Relaxed crystal structures

Y2Au2Pb (P42/mnm), relaxed in r2SCAN:
{"group": "P4_2/mnm", "cell": {"a": 7.982, "c": 7.503}, "sites": [["Y", "4f", 0.1579, 0.1579, 0], ["Y", "4g", 0.3172, 0.6828, 0], ["Au", "8j", 0.3743, 0.3743, 0.2219], ["Pb", "4d", 0, 0.5, 0.25]]}

Y2Au2Cd (P4/mbm), relaxed in r2SCAN:
{"group": "P4/mbm", "cell": {"a": 7.889, "c": 3.75}, "sites": [["Y", "4h", 0.1692, 0.6692, 0.5], ["Au", "4g", 0.3699, 0.8699, 0], ["Cd", "2a", 0, 0, 0]]}

Y2AgAu2 (I4/mmm), relaxed in r2SCAN:
{"group": "I4/mmm", "cell": {"a": 3.732, "c": 15.989}, "sites": [["Ag", "2a", 0, 0, 0], ["Y", "4e", 0, 0, 0.387], ["Au", "4e", 0, 0, 0.1981]]}

Y2PdAg2 (I4/mmm), relaxed in r2SCAN:
{"group": "I4/mmm", "cell": {"a": 3.608, "c": 16.382}, "sites": [["Pd", "2a", 0, 0, 0], ["Y", "4e", 0, 0, 0.3979], ["Ag", "4e", 0, 0, 0.2077]]}

Y2CuAg2 (I4/mmm), relaxed in r2SCAN:
{"group": "I4/mmm", "cell": {"a": 3.577, "c": 16.507}, "sites": [["Cu", "2a", 0, 0, 0], ["Y", "4e", 0, 0, 0.3986], ["Ag", "4e", 0, 0, 0.2075]]}

Y2Ag2Au (I4/mmm), relaxed in r2SCAN:
{"group": "I4/mmm", "cell": {"a": 3.652, "c": 16.471}, "sites": [["Au", "2a", 0, 0, 0], ["Y", "4e", 0, 0, 0.3951], ["Ag", "4e", 0, 0, 0.2089]]}
